Relaxed structures from a DFT study of interstitial H near the interface of pseudomorphic Al0.5Ga0.5N on GaN(0001)

They can include metastable forms and reference structures, such as a clean host or a free molecule. Learned potentials proposed many of the starting structures, and made any amorphous part.

A periodic cell (Al40Ga120HN160, net moment 1 μB), relaxed in HSE06:
321
Lattice="12.7344 0 0 0 11.0283 0 0 0 25.6158" pbc="T T T"
N 0 1.841 0.722
N 3.18 1.839 0.677
N 6.367 1.841 0.722
N 9.547 1.839 0.677
N 1.588 4.596 0.677
N 4.776 4.598 0.722
N 7.955 4.596 0.677
N 11.143 4.598 0.722
N 3.184 7.355 0.722
N 6.364 7.353 0.678
N 9.551 7.355 0.722
N 12.731 7.353 0.677
N 1.592 10.112 0.722
N 4.772 10.11 0.677
N 7.959 10.112 0.722
N 11.139 10.11 0.677
Ga 1.595 0.924 1.343
Ga 4.769 0.918 1.33
Ga 7.962 0.924 1.344
Ga 11.136 0.918 1.33
Ga 0.003 3.681 1.343
Ga 3.177 3.675 1.33
Ga 6.37 3.681 1.344
Ga 9.544 3.675 1.33
Ga 1.585 6.432 1.33
Ga 4.779 6.438 1.343
Ga 7.952 6.432 1.33
Ga 11.146 6.438 1.343
Ga 3.187 9.195 1.343
Ga 6.36 9.189 1.33
Ga 9.554 9.195 1.343
Ga 12.727 9.189 1.33
N 1.592 0.922 3.299
N 4.771 0.92 3.291
N 7.959 0.922 3.299
N 11.139 0.92 3.291
N 0 3.679 3.299
N 3.18 3.677 3.291
N 6.367 3.679 3.299
N 9.547 3.677 3.291
N 1.588 6.434 3.291
N 4.775 6.436 3.299
N 7.955 6.434 3.291
N 11.142 6.436 3.299
N 3.184 9.193 3.299
N 6.363 9.191 3.291
N 9.55 9.193 3.299
N 12.73 9.191 3.29
Ga 3.183 1.84 3.929
Ga 6.364 1.839 3.927
Ga 9.55 1.84 3.929
Ga 12.731 1.839 3.926
Ga 1.591 4.597 3.929
Ga 4.772 4.596 3.926
Ga 7.958 4.597 3.929
Ga 11.139 4.596 3.926
Ga -0.001 7.354 3.929
Ga 3.181 7.353 3.926
Ga 6.366 7.354 3.929
Ga 9.548 7.353 3.926
Ga 1.589 10.11 3.926
Ga 4.774 10.112 3.93
Ga 7.956 10.111 3.926
Ga 11.141 10.111 3.929
N 3.182 1.84 5.887
N 6.364 1.839 5.886
N 9.549 1.839 5.887
N 12.732 1.839 5.885
N 1.59 4.596 5.887
N 4.773 4.596 5.885
N 7.957 4.596 5.887
N 11.14 4.596 5.885
N 3.181 7.354 5.885
N 6.365 7.354 5.887
N 9.548 7.354 5.885
N 12.732 7.354 5.887
N 1.589 10.111 5.885
N 4.774 10.111 5.887
N 7.956 10.111 5.886
N 11.14 10.111 5.886
Ga 1.589 0.92 6.519
Ga 4.773 0.921 6.521
Ga 7.956 0.92 6.52
Ga 11.14 0.92 6.519
Ga 3.182 3.677 6.519
Ga 6.364 3.677 6.52
Ga 9.548 3.677 6.519
Ga 12.731 3.677 6.518
Ga 1.59 6.435 6.518
Ga 4.773 6.434 6.519
Ga 7.957 6.435 6.519
Ga 11.139 6.434 6.518
Ga 3.181 9.192 6.519
Ga 6.365 9.192 6.52
Ga 9.548 9.192 6.519
Ga 12.732 9.192 6.519
N 1.59 0.919 8.479
N 4.773 0.921 8.478
N 7.955 0.92 8.48
N 11.139 0.919 8.476
N 3.182 3.677 8.476
N 6.364 3.677 8.48
N 9.547 3.677 8.476
N 12.731 3.676 8.478
N 1.59 6.435 8.476
N 4.774 6.434 8.478
N 7.955 6.434 8.476
N 11.139 6.434 8.478
N 3.181 9.193 8.478
N 6.365 9.192 8.477
N 9.547 9.192 8.478
N 12.732 9.192 8.476
Ga 3.182 1.84 9.111
Ga 6.363 1.839 9.114
Ga 9.549 1.84 9.111
Ga 12.73 1.836 9.11
Ga 1.591 4.596 9.107
Ga 4.771 4.596 9.114
Ga 7.957 4.597 9.111
Ga 11.138 4.595 9.11
Ga 3.182 7.354 9.108
Ga 6.366 7.354 9.11
Ga 9.545 7.354 9.109
Ga 12.733 7.355 9.107
Ga 1.588 10.109 9.113
Ga 4.774 10.112 9.111
Ga 7.955 10.11 9.113
Ga 11.141 10.11 9.111
N 3.182 1.841 11.069
N 6.362 1.839 11.074
N 9.55 1.84 11.068
N 12.729 1.832 11.068
N 1.591 4.597 11.063
N 4.769 4.595 11.075
N 7.958 4.598 11.068
N 11.136 4.594 11.069
N -0.001 7.354 11.062
N 3.184 7.355 11.066
N 6.367 7.355 11.067
N 9.541 7.354 11.067
N 1.586 10.107 11.074
N 4.776 10.114 11.068
N 7.953 10.11 11.074
N 11.142 10.109 11.068
Ga 1.591 0.919 11.7
Ga 4.77 0.92 11.712
Ga 7.957 0.922 11.7
Ga 11.137 0.917 11.71
Ga 3.176 3.677 11.714
Ga 6.365 3.679 11.701
Ga 9.546 3.676 11.71
Ga 12.733 3.673 11.688
Ga 1.592 6.436 11.696
Ga 4.775 6.436 11.699
Ga 7.953 6.433 11.71
Ga 11.138 6.437 11.688
Ga 3.184 9.193 11.699
Ga 6.362 9.191 11.711
Ga 9.549 9.193 11.7
Ga 12.729 9.187 11.714
N 0.026 3.672 13.636
N 11.151 6.461 13.636
N 1.621 0.933 13.656
N 4.742 0.906 13.68
N 7.986 0.939 13.656
N 11.108 0.897 13.679
N 3.144 3.663 13.682
N 6.393 3.696 13.656
N 9.516 3.659 13.679
N 1.585 6.432 13.655
N 7.923 6.417 13.678
N 4.808 6.452 13.655
N 3.216 9.213 13.655
N 6.335 9.175 13.679
N 9.576 9.211 13.655
N 12.702 9.166 13.682
Ga -0.001 1.832 14.271
Al 3.178 1.841 14.26
Ga 6.367 1.843 14.274
Al 9.547 1.838 14.26
Al 1.573 4.605 14.26
Ga 4.772 4.598 14.273
Al 7.954 4.596 14.26
Ga 11.145 4.599 14.266
Al 12.732 7.334 14.26
Ga 3.194 7.361 14.27
Al 6.364 7.354 14.26
Ga 9.544 7.358 14.271
Ga 1.591 10.107 14.273
Al 4.773 10.113 14.26
Ga 7.958 10.114 14.274
Al 11.139 10.105 14.26
H 0.033 5.536 15.135
N 3.152 1.819 16.158
N 9.514 1.818 16.157
N 0.027 1.856 16.232
N 6.394 1.856 16.234
N 1.574 4.571 16.177
N 4.806 4.614 16.233
N 7.922 4.578 16.157
N 11.154 4.604 16.247
N 6.334 7.335 16.158
N 3.214 7.372 16.232
N 9.577 7.371 16.232
N 12.702 7.353 16.177
N 1.621 10.131 16.234
N 4.743 10.092 16.158
N 7.985 10.127 16.233
N 11.107 10.095 16.159
Al 1.597 0.926 16.797
Ga 4.766 0.913 16.802
Al 7.961 0.922 16.797
Ga 11.129 0.918 16.802
Al 0.003 3.675 16.805
Ga 3.188 3.665 16.809
Al 6.371 3.681 16.797
Ga 9.527 3.665 16.807
Ga 1.591 6.436 16.814
Al 4.781 6.438 16.797
Ga 7.948 6.429 16.801
Al 11.14 6.44 16.805
Al 3.188 9.197 16.797
Ga 6.357 9.186 16.801
Al 9.554 9.196 16.797
Ga 12.724 9.205 16.809
N 1.625 0.942 18.693
N 7.991 0.94 18.692
N 0.032 3.697 18.697
N 6.4 3.697 18.693
N 4.808 6.455 18.693
N 11.174 6.455 18.697
N 3.216 9.212 18.693
N 9.583 9.212 18.693
N 4.743 0.902 18.762
N 11.109 0.903 18.762
N 3.154 3.658 18.767
N 9.514 3.658 18.766
N 1.561 6.418 18.768
N 7.926 6.416 18.762
N 6.334 9.173 18.761
N 12.701 9.178 18.767
Ga 0.007 1.843 19.333
Al 3.178 1.835 19.333
Ga 6.374 1.845 19.331
Al 9.542 1.835 19.332
Al 1.586 4.593 19.332
Ga 4.784 4.603 19.334
Al 7.95 4.594 19.332
Ga 11.147 4.601 19.332
Ga 3.193 7.361 19.335
Al 6.36 7.351 19.33
Ga 9.556 7.36 19.333
Al 12.727 7.353 19.332
Ga 1.601 10.118 19.334
Al 4.769 10.108 19.331
Ga 7.965 10.116 19.331
Al 11.134 10.109 19.333
N 3.147 1.819 21.225
N 9.514 1.819 21.224
N 1.556 4.577 21.224
N 7.922 4.577 21.224
N 6.331 7.334 21.223
N 12.698 7.334 21.224
N 4.739 10.091 21.223
N 11.105 10.091 21.225
N 0.029 1.857 21.294
N 6.396 1.858 21.293
N 4.805 4.615 21.294
N 11.171 4.614 21.293
N 3.213 7.372 21.294
N 9.579 7.372 21.294
N 1.622 10.129 21.294
N 7.988 10.129 21.292
Al 1.596 0.924 21.864
Ga 4.764 0.915 21.861
Al 7.962 0.924 21.863
Ga 11.131 0.915 21.862
Al 0.004 3.681 21.862
Ga 3.172 3.672 21.861
Al 6.371 3.681 21.863
Ga 9.539 3.672 21.861
Ga 1.58 6.429 21.861
Al 4.78 6.438 21.864
Ga 7.947 6.429 21.862
Al 11.146 6.438 21.862
Al 3.188 9.196 21.863
Ga 6.356 9.186 21.861
Al 9.554 9.195 21.863
Ga 12.723 9.187 21.861
N 1.625 0.942 23.758
N 4.74 0.901 23.82
N 7.992 0.941 23.757
N 11.107 0.902 23.82
N 0.034 3.699 23.757
N 3.148 3.658 23.82
N 6.401 3.698 23.758
N 9.515 3.658 23.819
N 1.557 6.416 23.819
N 7.923 6.416 23.82
N 4.809 6.456 23.758
N 11.176 6.456 23.757
N 3.217 9.213 23.758
N 6.332 9.172 23.819
N 9.584 9.213 23.758
N 12.699 9.173 23.819
Ga 0.004 1.843 24.386
Al 3.179 1.838 24.395
Ga 6.371 1.843 24.386
Al 9.545 1.838 24.395
Al 1.587 4.595 24.394
Ga 4.779 4.6 24.386
Al 7.954 4.595 24.395
Ga 11.146 4.6 24.386
Ga 3.188 7.357 24.386
Al 6.362 7.352 24.395
Ga 9.555 7.357 24.386
Al 12.729 7.352 24.394
Ga 1.596 10.114 24.386
Al 4.771 10.109 24.395
Ga 7.963 10.114 24.386
Al 11.137 10.109 24.395

A periodic cell (Al40Ga120HN160, charge -1), relaxed in HSE06:
321
Lattice="12.7344 0 0 0 11.0283 0 0 0 25.6158" pbc="T T T"
N 0 1.841 0.721
N 3.181 1.839 0.676
N 6.368 1.841 0.722
N 9.547 1.839 0.677
N 1.588 4.596 0.675
N 4.776 4.598 0.721
N 7.955 4.596 0.677
N 11.143 4.598 0.72
N 3.184 7.355 0.721
N 6.364 7.353 0.677
N 9.551 7.355 0.721
N 12.731 7.353 0.675
N 1.593 10.112 0.721
N 4.772 10.11 0.677
N 7.959 10.113 0.722
N 11.139 10.11 0.676
Ga 1.595 0.924 1.341
Ga 4.769 0.918 1.33
Ga 7.962 0.924 1.343
Ga 11.136 0.918 1.328
Ga 0.003 3.681 1.341
Ga 3.177 3.675 1.328
Ga 6.37 3.681 1.343
Ga 9.544 3.675 1.328
Ga 1.585 6.432 1.327
Ga 4.779 6.438 1.342
Ga 7.953 6.432 1.329
Ga 11.146 6.438 1.341
Ga 3.187 9.195 1.342
Ga 6.361 9.19 1.33
Ga 9.554 9.195 1.342
Ga 12.728 9.189 1.327
N 1.592 0.922 3.296
N 4.772 0.92 3.289
N 7.958 0.922 3.298
N 11.138 0.92 3.288
N 0 3.679 3.296
N 3.18 3.676 3.288
N 6.367 3.678 3.297
N 9.546 3.676 3.288
N 1.588 6.434 3.287
N 4.776 6.436 3.296
N 7.955 6.434 3.288
N 11.142 6.436 3.295
N 3.184 9.194 3.296
N 6.363 9.191 3.289
N 9.55 9.193 3.296
N 12.73 9.191 3.286
Ga 3.183 1.84 3.93
Ga 6.364 1.84 3.929
Ga 9.55 1.84 3.93
Ga 12.731 1.838 3.926
Ga 1.591 4.597 3.928
Ga 4.773 4.596 3.926
Ga 7.957 4.597 3.93
Ga 11.139 4.596 3.925
Ga -0.001 7.355 3.928
Ga 3.181 7.354 3.926
Ga 6.366 7.355 3.93
Ga 9.547 7.354 3.926
Ga 1.589 10.111 3.925
Ga 4.775 10.113 3.931
Ga 7.956 10.111 3.928
Ga 11.142 10.111 3.928
N 3.182 1.839 5.884
N 6.364 1.84 5.886
N 9.548 1.839 5.884
N 12.732 1.837 5.882
N 1.591 4.596 5.882
N 4.774 4.595 5.882
N 7.956 4.596 5.884
N 11.139 4.595 5.88
N 3.183 7.355 5.881
N 6.366 7.355 5.884
N 9.547 7.354 5.882
N 12.732 7.354 5.881
N 1.589 10.111 5.879
N 4.775 10.113 5.885
N 7.956 10.112 5.884
N 11.14 10.111 5.881
Ga 1.591 0.919 6.523
Ga 4.773 0.923 6.527
Ga 7.956 0.922 6.526
Ga 11.139 0.919 6.523
Ga 3.182 3.677 6.522
Ga 6.364 3.678 6.527
Ga 9.547 3.677 6.522
Ga 12.731 3.676 6.519
Ga 1.59 6.435 6.518
Ga 4.774 6.433 6.52
Ga 7.956 6.434 6.521
Ga 11.139 6.434 6.518
Ga 3.181 9.194 6.52
Ga 6.365 9.193 6.524
Ga 9.548 9.193 6.521
Ga 12.733 9.193 6.52
N 1.593 0.916 8.476
N 4.772 0.924 8.48
N 7.955 0.923 8.482
N 11.136 0.916 8.474
N 3.183 3.676 8.472
N 6.363 3.679 8.483
N 9.545 3.675 8.473
N 12.731 3.673 8.471
N 1.592 6.436 8.467
N 4.777 6.431 8.473
N 7.954 6.432 8.472
N 11.137 6.434 8.47
N 3.182 9.197 8.473
N 6.365 9.193 8.477
N 9.547 9.195 8.474
N 12.732 9.193 8.47
Ga 3.179 1.843 9.124
Ga 6.363 1.841 9.124
Ga 9.551 1.841 9.122
Ga 12.73 1.831 9.11
Ga 1.59 4.596 9.108
Ga 4.768 4.595 9.126
Ga 7.959 4.596 9.121
Ga 11.137 4.594 9.111
Ga -0.001 7.354 9.107
Ga 3.187 7.357 9.104
Ga 6.366 7.354 9.115
Ga 9.543 7.355 9.107
Ga 1.586 10.107 9.124
Ga 4.774 10.115 9.118
Ga 7.956 10.112 9.121
Ga 11.143 10.107 9.121
N 1.587 4.598 11.05
N 0 7.349 11.049
N 3.199 7.364 11.046
N 3.177 1.846 11.077
N 6.362 1.843 11.079
N 9.554 1.842 11.074
N 12.728 1.816 11.054
N 4.762 4.594 11.081
N 7.96 4.597 11.074
N 11.136 4.592 11.057
N 6.368 7.359 11.067
N 9.531 7.359 11.052
N 1.583 10.099 11.078
N 4.777 10.121 11.07
N 7.953 10.115 11.076
N 11.146 10.1 11.073
Ga 1.588 0.912 11.711
Ga 4.766 0.928 11.723
Ga 7.96 0.928 11.711
Ga 11.14 0.908 11.72
Ga 3.157 3.687 11.747
Ga 6.363 3.684 11.714
Ga 9.557 3.681 11.739
Ga 12.732 3.661 11.682
Ga 1.606 6.443 11.687
Ga 4.776 6.438 11.705
Ga 7.954 6.435 11.717
Ga 11.13 6.44 11.681
Ga 3.186 9.194 11.706
Ga 6.362 9.194 11.718
Ga 9.549 9.191 11.706
Ga 12.73 9.164 11.746
N 0.02 3.608 13.598
N 1.655 6.47 13.605
N 11.097 6.484 13.597
N 1.623 0.911 13.663
N 4.74 0.92 13.688
N 7.986 0.948 13.663
N 11.104 0.875 13.684
N 3.107 3.683 13.706
N 6.389 3.704 13.665
N 9.533 3.667 13.696
N 7.914 6.418 13.681
N 4.823 6.455 13.656
N 12.701 9.119 13.705
N 3.228 9.226 13.656
N 6.335 9.182 13.685
N 9.566 9.217 13.659
Al 9.557 1.848 14.265
Ga 12.733 1.813 14.266
Al 3.161 1.857 14.267
Ga 6.366 1.853 14.279
Ga 4.747 4.599 14.277
Al 7.966 4.595 14.264
Ga 11.233 4.647 14.302
Al 1.456 4.68 14.309
Al 0.006 7.194 14.309
Ga 3.21 7.37 14.262
Al 6.366 7.355 14.265
Ga 9.536 7.361 14.266
Ga 1.581 10.08 14.278
Al 4.773 10.126 14.265
Ga 7.96 10.123 14.278
Al 11.149 10.079 14.268
H 0.035 5.535 14.909
N 3.156 1.817 16.168
N 9.511 1.816 16.166
N 0.027 1.858 16.237
N 6.395 1.857 16.242
N 1.598 4.556 16.227
N 4.81 4.615 16.242
N 7.92 4.579 16.165
N 6.335 7.337 16.165
N 3.213 7.372 16.235
N 9.579 7.37 16.236
N 12.701 7.381 16.226
N 1.624 10.135 16.244
N 4.745 10.092 16.165
N 7.985 10.127 16.241
N 11.105 10.098 16.169
N 11.137 4.594 16.285
Al 1.597 0.928 16.797
Ga 4.765 0.914 16.802
Al 7.962 0.922 16.799
Ga 11.131 0.92 16.799
Al 0.004 3.688 16.807
Ga 3.19 3.665 16.817
Al 6.371 3.684 16.798
Ga 9.529 3.666 16.81
Ga 1.576 6.426 16.811
Al 4.777 6.438 16.797
Ga 7.952 6.429 16.8
Al 11.153 6.434 16.808
Al 3.186 9.194 16.797
Ga 6.357 9.186 16.802
Al 9.557 9.193 16.798
Ga 12.726 9.206 16.817
N 1.627 0.944 18.7
N 7.99 0.939 18.699
N 0.032 3.695 18.71
N 6.4 3.697 18.699
N 4.809 6.455 18.698
N 11.172 6.456 18.71
N 3.218 9.213 18.698
N 9.584 9.212 18.699
N 4.745 0.9 18.769
N 11.107 0.905 18.769
N 3.163 3.654 18.786
N 9.508 3.655 18.781
N 1.563 6.42 18.781
N 7.926 6.416 18.768
N 6.335 9.173 18.767
N 12.702 9.188 18.786
Ga 0.007 1.844 19.331
Al 3.18 1.835 19.335
Ga 6.374 1.845 19.33
Al 9.542 1.836 19.334
Al 1.59 4.592 19.328
Ga 4.785 4.602 19.335
Al 7.95 4.593 19.334
Ga 11.145 4.599 19.328
Al 6.361 7.35 19.329
Ga 3.192 7.36 19.331
Ga 9.557 7.359 19.332
Al 12.729 7.356 19.328
Ga 1.601 10.12 19.334
Al 4.769 10.107 19.33
Ga 7.966 10.115 19.329
Al 11.135 10.113 19.334
N 3.149 1.817 21.232
N 9.514 1.818 21.23
N 1.557 4.576 21.228
N 7.921 4.578 21.23
N 6.331 7.334 21.226
N 12.698 7.335 21.228
N 4.74 10.091 21.227
N 11.104 10.093 21.231
N 0.029 1.856 21.299
N 6.397 1.858 21.297
N 4.807 4.616 21.301
N 11.17 4.614 21.298
N 3.215 7.373 21.299
N 9.578 7.373 21.299
N 1.624 10.13 21.301
N 7.987 10.129 21.296
Al 1.596 0.924 21.864
Ga 4.765 0.914 21.86
Al 7.962 0.923 21.862
Ga 11.131 0.916 21.861
Al 0.004 3.681 21.858
Ga 3.173 3.672 21.857
Al 6.371 3.681 21.863
Ga 9.539 3.672 21.858
Ga 1.581 6.429 21.855
Al 4.78 6.439 21.862
Ga 7.947 6.43 21.86
Al 11.146 6.438 21.858
Al 3.188 9.195 21.862
Ga 6.356 9.186 21.858
Al 9.553 9.196 21.862
Ga 12.723 9.187 21.856
N 1.626 0.942 23.761
N 4.741 0.901 23.822
N 7.992 0.941 23.759
N 11.107 0.902 23.822
N 0.034 3.699 23.757
N 3.149 3.658 23.82
N 6.401 3.698 23.76
N 9.515 3.658 23.821
N 1.557 6.416 23.819
N 7.923 6.416 23.822
N 4.81 6.456 23.76
N 11.176 6.456 23.757
N 3.218 9.213 23.76
N 6.332 9.172 23.821
N 9.584 9.213 23.759
N 12.699 9.173 23.82
Ga 0.004 1.844 24.383
Al 3.179 1.838 24.392
Ga 6.371 1.843 24.385
Al 9.546 1.838 24.393
Al 1.587 4.595 24.391
Ga 4.779 4.6 24.383
Al 7.954 4.595 24.393
Ga 11.147 4.6 24.382
Ga 3.187 7.357 24.383
Al 6.363 7.352 24.394
Ga 9.555 7.357 24.383
Al 12.73 7.352 24.39
Ga 1.596 10.114 24.383
Al 4.771 10.109 24.393
Ga 7.963 10.114 24.384
Al 11.138 10.109 24.392

A periodic cell (Al40Ga120HN160, charge -1), relaxed in HSE06:
321
Lattice="12.7344 0 0 0 11.0283 0 0 0 25.6158" pbc="T T T"
N 3.177 1.837 0.677
N 6.364 1.84 0.724
N 9.543 1.837 0.679
N 12.731 1.84 0.722
N 1.584 4.595 0.676
N 4.773 4.597 0.722
N 7.952 4.594 0.679
N 11.138 4.597 0.722
N 3.181 7.354 0.721
N 6.36 7.352 0.678
N 9.547 7.354 0.722
N 12.726 7.352 0.676
N 1.588 10.112 0.722
N 4.769 10.109 0.677
N 7.956 10.112 0.723
N 11.135 10.109 0.677
Ga 1.591 0.923 1.346
Ga 4.765 0.917 1.333
Ga 7.959 0.922 1.35
Ga 11.132 0.917 1.333
Ga -0.001 3.68 1.345
Ga 3.173 3.674 1.331
Ga 6.367 3.679 1.348
Ga 9.54 3.673 1.334
Ga 1.581 6.431 1.331
Ga 4.776 6.437 1.346
Ga 7.949 6.431 1.333
Ga 11.142 6.437 1.346
Ga 3.184 9.194 1.345
Ga 6.357 9.188 1.333
Ga 9.55 9.194 1.347
Ga 12.724 9.188 1.331
N 1.588 0.923 3.298
N 4.769 0.919 3.29
N 7.955 0.92 3.303
N 11.134 0.919 3.29
N 3.176 3.676 3.288
N 6.364 3.676 3.3
N 9.542 3.674 3.292
N 12.73 3.678 3.296
N 1.584 6.432 3.287
N 4.773 6.434 3.298
N 7.952 6.431 3.29
N 11.137 6.434 3.298
N 3.181 9.193 3.296
N 6.361 9.191 3.29
N 9.546 9.193 3.298
N 12.726 9.191 3.288
Ga 3.181 1.841 3.934
Ga 6.361 1.837 3.936
Ga 9.546 1.838 3.939
Ga 12.726 1.84 3.931
Ga 1.587 4.595 3.932
Ga 4.769 4.593 3.93
Ga 7.954 4.596 3.937
Ga 11.136 4.593 3.93
Ga 3.178 7.352 3.927
Ga 6.364 7.355 3.934
Ga 9.543 7.354 3.93
Ga 12.729 7.353 3.93
Ga 1.585 10.111 3.928
Ga 4.772 10.111 3.934
Ga 7.953 10.108 3.937
Ga 11.137 10.111 3.934
N 3.183 1.843 5.886
N 6.361 1.835 5.891
N 9.545 1.836 5.893
N 12.724 1.842 5.884
N 1.587 4.594 5.882
N 4.771 4.591 5.883
N 7.954 4.594 5.891
N 11.135 4.591 5.883
N 3.18 7.352 5.878
N 6.366 7.356 5.885
N 9.541 7.356 5.883
N 12.727 7.352 5.88
N 1.586 10.114 5.879
N 4.773 10.112 5.885
N 7.953 10.108 5.892
N 11.135 10.112 5.885
Ga 1.586 0.928 6.518
Ga 4.768 0.917 6.535
Ga 7.953 0.917 6.534
Ga 11.139 0.917 6.535
Ga 3.176 3.68 6.532
Ga 6.361 3.674 6.53
Ga 9.546 3.674 6.531
Ga 12.73 3.68 6.532
Ga 1.587 6.433 6.519
Ga 4.775 6.431 6.516
Ga 7.954 6.434 6.529
Ga 11.131 6.431 6.516
Ga 3.178 9.192 6.52
Ga 6.359 9.192 6.535
Ga 9.547 9.191 6.535
Ga 12.728 9.192 6.52
N 1.586 0.942 8.461
N 4.765 0.915 8.489
N 7.953 0.914 8.489
N 11.141 0.915 8.489
N 3.175 3.687 8.485
N 6.362 3.669 8.486
N 9.544 3.669 8.484
N 12.731 3.686 8.487
N 1.586 6.437 8.461
N 4.785 6.425 8.46
N 7.953 6.43 8.481
N 11.12 6.424 8.459
N 3.176 9.192 8.464
N 6.357 9.192 8.489
N 9.55 9.191 8.491
N 12.73 9.192 8.462
Ga 3.176 1.848 9.123
Ga 6.357 1.83 9.129
Ga 9.549 1.831 9.126
Ga 12.73 1.847 9.126
Ga 1.587 4.617 9.143
Ga 4.771 4.596 9.123
Ga 7.954 4.592 9.122
Ga 11.134 4.596 9.123
Ga 3.189 7.346 9.096
Ga 9.544 7.35 9.123
Ga 12.717 7.347 9.092
Ga 6.362 7.351 9.12
Ga 1.585 10.127 9.097
Ga 4.754 10.102 9.145
Ga 7.952 10.103 9.131
Ga 11.155 10.102 9.145
N 3.247 7.312 11.012
N 12.658 7.314 11.006
N 1.584 10.196 11.014
N 6.357 1.823 11.086
N 9.549 1.826 11.081
N 3.187 1.867 11.078
N 12.72 1.864 11.083
N 1.588 4.643 11.095
N 4.782 4.583 11.08
N 7.955 4.588 11.078
N 11.12 4.583 11.08
N 9.528 7.349 11.08
N 6.378 7.352 11.074
N 4.738 10.092 11.096
N 7.951 10.099 11.088
N 11.173 10.092 11.095
Ga 1.588 0.948 11.695
Ga 4.752 0.901 11.72
Ga 7.955 0.909 11.711
Ga 11.15 0.901 11.72
Ga 0.005 3.705 11.71
Ga 3.167 3.703 11.72
Ga 6.363 3.664 11.709
Ga 9.543 3.662 11.72
Ga 4.788 6.426 11.695
Ga 7.951 6.43 11.72
Ga 11.122 6.426 11.695
Ga 3.074 9.133 11.745
Ga 6.339 9.189 11.719
Ga 9.567 9.192 11.709
Ga 1.583 6.559 11.754
Ga 0.098 9.129 11.755
H 1.585 8.273 12.397
N 1.617 0.934 13.662
N 4.747 0.907 13.694
N 7.984 0.939 13.669
N 11.099 0.908 13.694
N 0.022 3.686 13.672
N 3.152 3.651 13.695
N 6.394 3.697 13.667
N 9.513 3.662 13.691
N 7.923 6.417 13.692
N 4.799 6.453 13.661
N 11.17 6.453 13.661
N 3.249 9.232 13.725
N 6.338 9.174 13.694
N 9.569 9.21 13.67
N 1.555 6.368 13.752
N 12.656 9.197 13.752
Al 3.178 1.831 14.265
Ga 6.364 1.844 14.28
Al 9.543 1.842 14.268
Ga 12.73 1.832 14.277
Al 1.586 4.573 14.284
Ga 4.768 4.601 14.277
Al 7.952 4.598 14.266
Ga 11.144 4.6 14.277
Al 0.003 7.357 14.272
Ga 3.168 7.36 14.28
Al 6.356 7.353 14.265
Ga 9.552 7.356 14.277
Ga 1.587 10.098 14.28
Al 4.788 10.119 14.284
Ga 7.955 10.109 14.28
Al 11.118 10.12 14.284
N 3.148 1.816 16.169
N 9.511 1.824 16.169
N 0.021 1.852 16.245
N 6.393 1.859 16.245
N 1.554 4.56 16.187
N 4.799 4.612 16.243
N 7.921 4.579 16.167
N 11.165 4.612 16.244
N 6.329 7.334 16.168
N 12.693 7.332 16.178
N 9.574 7.37 16.244
N 4.751 10.098 16.186
N 7.982 10.128 16.246
N 11.091 10.099 16.186
N 3.209 7.367 16.252
N 1.615 10.128 16.252
Al 1.591 0.92 16.802
Ga 4.764 0.918 16.81
Al 7.958 0.924 16.802
Ga 11.125 0.918 16.81
Ga 3.172 3.666 16.809
Al 6.367 3.682 16.801
Ga 9.536 3.674 16.804
Al 12.732 3.674 16.806
Ga 1.578 6.423 16.798
Al 4.774 6.437 16.801
Ga 7.944 6.43 16.803
Al 11.142 6.437 16.803
Al 3.186 9.195 16.795
Ga 6.356 9.185 16.811
Al 9.546 9.194 16.807
Ga 12.716 9.188 16.798
N 1.621 0.941 18.702
N 7.988 0.94 18.701
N 0.026 3.695 18.704
N 6.397 3.697 18.7
N 4.806 6.453 18.701
N 11.169 6.452 18.702
N 3.213 9.211 18.699
N 9.577 9.209 18.705
N 4.74 0.904 18.774
N 11.104 0.904 18.774
N 3.149 3.657 18.773
N 9.512 3.659 18.769
N 1.555 6.414 18.769
N 7.922 6.415 18.769
N 6.332 9.171 18.774
N 12.696 9.173 18.769
Ga 0.003 1.843 19.335
Al 3.173 1.835 19.335
Ga 6.371 1.845 19.334
Al 9.539 1.837 19.334
Al 1.581 4.592 19.33
Ga 4.779 4.601 19.333
Al 7.948 4.593 19.332
Ga 11.144 4.6 19.334
Al 6.357 7.349 19.334
Al 12.724 7.35 19.328
Ga 3.185 7.358 19.328
Ga 9.553 7.356 19.334
Ga 1.594 10.114 19.328
Al 4.764 10.107 19.331
Ga 7.961 10.115 19.336
Al 11.131 10.106 19.331
N 3.143 1.818 21.23
N 9.51 1.819 21.229
N 1.551 4.575 21.227
N 7.918 4.576 21.228
N 6.327 7.332 21.229
N 12.694 7.332 21.226
N 4.736 10.09 21.227
N 11.102 10.09 21.228
N 0.025 1.856 21.299
N 6.393 1.857 21.299
N 4.801 4.613 21.298
N 11.167 4.613 21.298
N 3.209 7.37 21.295
N 9.575 7.37 21.299
N 1.617 10.127 21.296
N 7.984 10.129 21.3
Al 1.591 0.922 21.863
Ga 4.761 0.914 21.862
Al 7.959 0.923 21.865
Ga 11.127 0.914 21.862
Al 0 3.68 21.863
Ga 3.168 3.671 21.861
Al 6.367 3.68 21.864
Ga 9.535 3.671 21.863
Ga 1.577 6.428 21.859
Al 4.775 6.437 21.863
Ga 7.944 6.428 21.863
Al 11.143 6.437 21.863
Al 3.183 9.194 21.861
Ga 6.352 9.185 21.862
Al 9.551 9.194 21.864
Ga 12.719 9.185 21.859
N 1.622 0.94 23.759
N 4.737 0.9 23.822
N 7.989 0.94 23.76
N 11.103 0.9 23.822
N 0.03 3.697 23.759
N 3.145 3.657 23.821
N 6.398 3.697 23.76
N 9.511 3.657 23.822
N 1.553 6.415 23.82
N 7.92 6.414 23.822
N 4.806 6.454 23.759
N 11.172 6.454 23.759
N 3.214 9.211 23.758
N 6.328 9.171 23.822
N 9.581 9.211 23.76
N 12.695 9.171 23.82
Ga 0 1.842 24.387
Al 3.175 1.837 24.395
Ga 6.367 1.842 24.388
Al 9.542 1.837 24.397
Al 1.583 4.594 24.394
Ga 4.776 4.599 24.387
Al 7.95 4.594 24.397
Ga 11.143 4.599 24.387
Ga 3.184 7.356 24.386
Al 6.358 7.351 24.396
Ga 9.551 7.356 24.387
Al 12.726 7.351 24.395
Ga 1.592 10.113 24.386
Al 4.767 10.108 24.395
Ga 7.959 10.113 24.388
Al 11.134 10.108 24.395
